Relaxed structures: I-4 ZnIn2Se4(100) on Pm-3m KZnF3(100)

1 cell of ZnIn2Se4(100) on 4 of KZnF3(100), with [010] along [011]; the film is strained by +0.0% and −1.2% in the plane and +0.9% along its normal. The learned potential PET-MAD placed the film on the substrate, for up to three pairs of terminations. DFT then relaxed up to 6 Å on each side of the interface, with the rest of the substrate held and the rest of the film rigid, and the same atoms of each slab alone.

The interface (60 F, 16 In, 20 K, 32 Se and 28 Zn atoms), relaxed in r2SCAN+rVV10:
156
Lattice="4.0344 4.0344 0 -8.0688 8.0688 0 0 0 57.6" pbc="T T F"
F 2.012 2.016 6.742
F -2.022 6.05 6.742
F 2.012 6.05 6.742
F -2.022 10.085 6.742
K -0.003 4.032 6.91
K 4.032 4.032 6.91
K -4.037 8.067 6.91
K -0.003 8.067 6.91
Zn 2.014 2.017 8.735
Zn -2.021 6.051 8.735
Zn 2.014 6.051 8.735
Zn -2.021 10.085 8.735
F -0.003 2.014 8.778
F -2.021 4.034 8.778
F 2.014 4.034 8.778
F -4.037 6.049 8.778
F -0.003 6.049 8.778
F -6.055 8.069 8.778
F -2.021 8.069 8.778
F -4.037 10.083 8.778
F 2.016 2.016 10.764
K -0.002 4.03 10.8
F -2.018 6.05 10.764
F 2.016 6.05 10.764
K -4.036 8.065 10.8
K -0.002 8.065 10.8
F -2.018 10.085 10.764
K -4.036 12.099 10.8
Zn -2.017 2.017 12.78
F 0 2.017 12.78
Zn 2.017 2.017 12.78
F -2.017 4.034 12.78
F 2.017 4.034 12.78
Zn -6.052 6.052 12.78
F -4.034 6.052 12.78
Zn -2.017 6.052 12.78
F 0 6.052 12.78
F -6.052 8.069 12.78
F -2.017 8.069 12.78
F -4.034 10.086 12.78
K 0 0 14.797
F -2.017 2.017 14.797
F 2.017 2.017 14.797
K -4.034 4.034 14.797
K 0 4.034 14.797
F -6.052 6.052 14.797
F -2.017 6.052 14.797
K -4.034 8.069 14.797
Zn -2.017 2.017 16.814
F 0 2.017 16.814
Zn 2.017 2.017 16.814
F -2.017 4.034 16.814
F 2.017 4.034 16.814
Zn -6.052 6.052 16.814
F -4.034 6.052 16.814
Zn -2.017 6.052 16.814
F 0 6.052 16.814
F -6.052 8.069 16.814
F -2.017 8.069 16.814
F -4.034 10.086 16.814
K 0 0 18.832
F -2.017 2.017 18.832
F 2.017 2.017 18.832
K -4.034 4.034 18.832
K 0 4.034 18.832
F -6.052 6.052 18.832
F -2.017 6.052 18.832
K -4.034 8.069 18.832
Zn -2.017 2.022 20.849
F -0.001 2.022 20.845
Zn -6.053 6.054 20.834
F 0.001 6.057 20.849
F -6.052 8.065 20.816
F -2.016 8.076 20.841
Zn -6.051 10.083 20.829
F -4.036 10.087 20.829
F -2.017 4.045 20.868
F 2.018 4.033 20.852
F -4.032 6.055 20.87
Zn -2.014 6.061 20.86
F -6.026 10.003 22.829
F -2.067 10.119 22.845
K -4.029 4.047 22.918
K 4.023 4.042 22.88
K 0 4.059 22.898
F 2.028 6.033 22.859
F -2 6.132 22.887
K -4.024 8.061 22.899
F -1.998 4.04 24.721
F 2.023 3.996 24.753
Zn -6.072 6.071 24.82
Zn -6.037 10.069 24.796
Zn -1.996 2.048 24.853
F 0.044 2.017 24.92
F -4.076 6.074 24.858
Zn -2.028 6.093 24.895
F -2.025 8.119 24.943
F 0.012 6.07 24.956
F -6.063 8.069 24.994
F -4.044 10.094 24.966
Se 2.094 5.188 27.378
Se -2.22 5.316 27.426
In -0.065 5.809 28.599
In -0.523 1.85 29.309
Zn -3.553 5.742 29.278
Se -4.016 7.895 30.217
Se -4.059 11.613 30.332
Se 0.159 7.707 30.452
Se -0.031 3.923 30.622
Zn 2.062 3.685 31.861
In -6.026 7.746 31.882
In -1.991 7.738 31.877
Se 2.053 5.828 33.113
Se -2.084 5.526 33.239
Se -5.824 9.855 33.38
Se -2.1 9.751 33.503
In 0.036 1.691 34.74
Zn -4.009 5.722 34.741
In 0.034 5.724 34.752
Se -4.002 7.837 35.99
Se -4.09 11.597 36.116
Se 0.228 7.837 36.257
Se -0.083 3.7 36.38
Zn 2.043 3.705 37.618
In -6.018 7.741 37.629
In -1.982 7.743 37.617
Se 2.05 5.82 38.866
Se -2.072 5.546 38.992
Se -5.824 9.855 39.133
Se -2.1 9.751 39.256
In 0.036 1.691 40.493
Zn -4.009 5.722 40.494
In 0.034 5.724 40.505
Se -4.002 7.837 41.742
Se -4.09 11.597 41.868
Se 0.228 7.837 42.009
Se -0.083 3.7 42.133
Zn 2.043 3.705 43.371
In -6.018 7.741 43.381
In -1.982 7.743 43.369
Se 2.05 5.82 44.619
Se -2.072 5.546 44.745
Se -5.824 9.855 44.886
Se -2.1 9.751 45.009
In 0.026 1.673 46.248
Zn -3.985 5.724 46.242
In 0.033 5.71 46.251
Se -4.2 7.792 47.538
Se -3.977 11.602 47.642
Se 0.233 7.816 47.779
Se -0.086 3.704 47.895
In -2.078 8.335 48.791
Zn 2.077 3.189 48.878
In -6.103 7.846 49.49
Se -1.868 9.706 50.846
Se -6.064 9.976 50.799

The strained slab of I-4 ZnIn2Se4(100) alone (16 In, 32 Se and 8 Zn atoms), relaxed in r2SCAN+rVV10:
56
Lattice="4.0344 4.0344 0 -8.0688 8.0688 0 0 0 38.4" pbc="T T F"
Se 2.102 5.605 7.414
Se -2.207 5.796 7.458
In -0.071 5.82 8.749
Zn -3.468 5.684 9.393
In -0.564 1.814 9.467
Se -4 7.859 10.364
Se -4.062 11.602 10.478
Se 0.221 7.707 10.629
Se -0.012 3.924 10.722
Zn 2.059 3.7 12.008
In -6 7.759 12.018
In -1.964 7.764 12.003
Se 2.062 5.842 13.252
Se -2.072 5.552 13.378
Se -5.818 9.871 13.519
Se -2.095 9.767 13.642
In 0.041 1.708 14.879
Zn -4.004 5.739 14.88
In 0.039 5.74 14.891
Se -3.997 7.853 16.128
Se -4.084 11.614 16.254
Se -3.801 3.819 16.395
Se -0.077 3.716 16.518
Zn 2.048 3.721 17.756
In -6.012 7.757 17.767
In -1.976 7.759 17.755
Se 2.055 5.836 19.005
Se -2.067 5.562 19.131
Se -5.818 9.871 19.271
Se -2.095 9.767 19.395
In 0.041 1.708 20.632
Zn -4.004 5.739 20.633
In 0.039 5.74 20.643
Se -3.997 7.853 21.881
Se -4.084 11.614 22.007
Se -3.801 3.819 22.148
Se -0.077 3.716 22.271
Zn 2.048 3.721 23.509
In -6.012 7.757 23.52
In -1.976 7.759 23.508
Se 2.055 5.836 24.757
Se -2.067 5.562 24.883
Se -5.818 9.871 25.024
Se -2.095 9.767 25.147
In 0.031 1.69 26.386
Zn -3.98 5.74 26.38
In 0.038 5.726 26.39
Se -4.195 7.809 27.677
Se -3.971 11.618 27.78
Se -3.797 3.798 27.918
Se -0.081 3.72 28.033
In -2.073 8.351 28.929
Zn 2.082 3.205 29.017
In -6.098 7.862 29.628
Se -6.059 9.992 30.938
Se -1.863 9.722 30.984

The interface (60 F, 16 In, 20 K, 32 Se and 28 Zn atoms), relaxed in r2SCAN+rVV10:
156
Lattice="4.0344 4.0344 0 -8.0688 8.0688 0 0 0 57.6" pbc="T T F"
F -0.006 2.02 6.646
F -2.027 4.033 6.644
F 2.008 4.033 6.644
F -4.041 6.055 6.646
F -0.006 6.055 6.646
F -6.061 8.067 6.644
F -2.027 8.067 6.644
F -4.041 10.089 6.646
Zn 2.01 2.018 6.712
Zn -2.025 6.052 6.712
Zn 2.01 6.052 6.712
Zn -2.025 10.087 6.712
K -0.005 4.034 8.631
K 4.029 4.034 8.631
K -4.039 8.068 8.631
K -0.005 8.068 8.631
F 2.013 2.017 8.699
F -2.021 6.051 8.699
F 2.013 6.051 8.699
F -2.021 10.085 8.699
F -0.004 2.017 10.709
Zn 2.013 2.019 10.713
F -2.022 4.036 10.71
F 2.012 4.036 10.71
F -4.038 6.051 10.709
Zn -2.021 6.053 10.713
F -0.004 6.051 10.709
Zn 2.013 6.053 10.713
F -6.056 8.071 10.71
F -2.022 8.071 10.71
F -4.038 10.085 10.709
Zn -2.021 10.087 10.713
K 0 0 12.724
F -2.017 2.017 12.724
F 2.017 2.017 12.724
K -4.034 4.034 12.724
K 0 4.034 12.724
F -6.052 6.052 12.724
F -2.017 6.052 12.724
K -4.034 8.069 12.724
Zn -2.017 2.017 14.741
F 0 2.017 14.741
Zn 2.017 2.017 14.741
F -2.017 4.034 14.741
F 2.017 4.034 14.741
Zn -6.052 6.052 14.741
F -4.034 6.052 14.741
Zn -2.017 6.052 14.741
F 0 6.052 14.741
F -6.052 8.069 14.741
F -2.017 8.069 14.741
F -4.034 10.086 14.741
K 0 0 16.758
F -2.017 2.017 16.758
F 2.017 2.017 16.758
K -4.034 4.034 16.758
K 0 4.034 16.758
F -6.052 6.052 16.758
F -2.017 6.052 16.758
K -4.034 8.069 16.758
Zn -2.017 2.017 18.775
F 0 2.017 18.775
Zn 2.017 2.017 18.775
F -2.017 4.034 18.775
F 2.017 4.034 18.775
Zn -6.052 6.052 18.775
F -4.034 6.052 18.775
Zn -2.017 6.052 18.775
F 0 6.052 18.775
F -6.052 8.069 18.775
F -2.017 8.069 18.775
F -4.034 10.086 18.775
F 2.012 2.017 20.783
K -4.032 4.033 20.767
K -0.004 4.036 20.759
K 4.032 4.035 20.754
F -6.037 6.044 20.789
F -2.018 6.049 20.798
F 2.008 6.057 20.791
K -4.031 8.065 20.761
F -4.039 10.088 22.738
F 0 2.007 22.753
F -2.019 4.033 22.784
F 2.015 4.031 22.761
F 0.001 6.045 22.791
Zn 2.016 6.047 22.823
F -4.033 6.057 22.799
Zn -2.015 6.051 22.837
F -6.049 8.068 22.759
F -2.011 8.065 22.781
Zn -6.051 10.082 22.807
Zn -2.02 10.085 22.812
K 0.014 3.983 24.611
K -4.032 4.05 24.646
K -4.041 8.102 24.639
K -4.03 12.094 24.622
F -1.975 1.995 24.816
F 2.017 2.018 24.796
F -2.005 6.045 24.838
F -2.094 10.098 24.794
Se -0.117 5.977 27.354
Se -4.457 6.109 27.414
In -2.299 6.122 28.673
Zn -5.702 5.983 29.362
In 1.264 6.151 29.41
Se -6.221 8.166 30.311
Se 1.792 3.833 30.42
Se -2 7.999 30.577
Se -2.215 4.23 30.655
Zn -0.156 4.004 31.953
In 3.883 4.029 31.965
In -4.183 8.067 31.95
Se -0.155 6.146 33.198
Se -4.29 5.854 33.325
Se 0.032 2.106 33.465
Se -4.313 10.071 33.589
In -2.179 6.044 34.838
In 1.857 6.046 34.826
Zn -2.188 10.077 34.827
Se -6.215 8.157 36.075
Se 1.766 3.849 36.201
Se -1.985 8.157 36.342
Se -2.296 4.019 36.465
Zn -0.171 4.025 37.703
In 3.873 4.027 37.714
In -4.195 8.063 37.702
Se -0.163 6.14 38.951
Se -4.285 5.866 39.077
Se 0.032 2.106 39.218
Se -4.313 10.071 39.341
In -2.179 6.044 40.59
In 1.857 6.046 40.578
Zn -2.188 10.077 40.579
Se -6.215 8.157 41.828
Se 1.766 3.849 41.954
Se -1.985 8.157 42.095
Se -2.296 4.019 42.218
Zn -0.171 4.025 43.456
In 3.873 4.027 43.467
In -4.195 8.063 43.455
Se -0.163 6.14 44.704
Se -4.285 5.866 44.83
Se 0.032 2.106 44.971
Se -4.313 10.071 45.094
In -2.18 6.029 46.337
In 1.847 6.028 46.333
Zn -2.163 10.079 46.327
Se -6.413 8.112 47.623
Se 1.879 3.853 47.727
Se -1.981 8.136 47.864
Se -2.299 4.024 47.98
In -4.291 8.655 48.876
Zn -0.136 3.509 48.963
In 3.787 4.131 49.575
Se -0.208 2.227 50.885
Se -4.081 10.026 50.931
